Relaxed crystal structures

Fe2Co4GaSi (P4/mmm), relaxed in r2SCAN:
{"group": "P4/mmm", "cell": {"a": 3.954, "c": 5.745}, "sites": [["Fe", "1a", 0, 0, 0], ["Fe", "1b", 0, 0, 0.5], ["Ga", "1c", 0.5, 0.5, 0], ["Si", "1d", 0.5, 0.5, 0.5], ["Co", "4i", 0, 0.5, 0.259]]}

DyFeCo3Ga (P2/m), relaxed in r2SCAN:
{"group": "P2/m", "cell": {"a": 4.883, "b": 4.02, "c": 5.016, "beta": 117.67}, "sites": [["Dy", "1a", 0, 0, 0], ["Fe", "1f", 0, 0.5, 0.5], ["Co", "1h", 0.5, 0.5, 0.5], ["Co", "2m", 0.3285, 0, 0.6295], ["Ga", "1e", 0.5, 0.5, 0]]}

DyFeCo3Ga (Cccm), relaxed in r2SCAN:
{"group": "Cccm", "cell": {"a": 5.088, "b": 8.66, "c": 7.911}, "sites": [["Dy", "4a", 0, 0, 0.25], ["Fe", "4d", 0, 0.5, 0], ["Co", "4e", 0.25, 0.25, 0], ["Co", "8h", 0, 0.341, 0.25], ["Ga", "4f", 0.25, 0.75, 0]]}

Co2MnGa (P4/mmm), relaxed in r2SCAN:
{"group": "P4/mmm", "cell": {"a": 2.907, "c": 5.593}, "sites": [["Mn", "1a", 0, 0, 0], ["Ga", "1b", 0, 0, 0.5], ["Co", "2h", 0.5, 0.5, 0.2523]]}
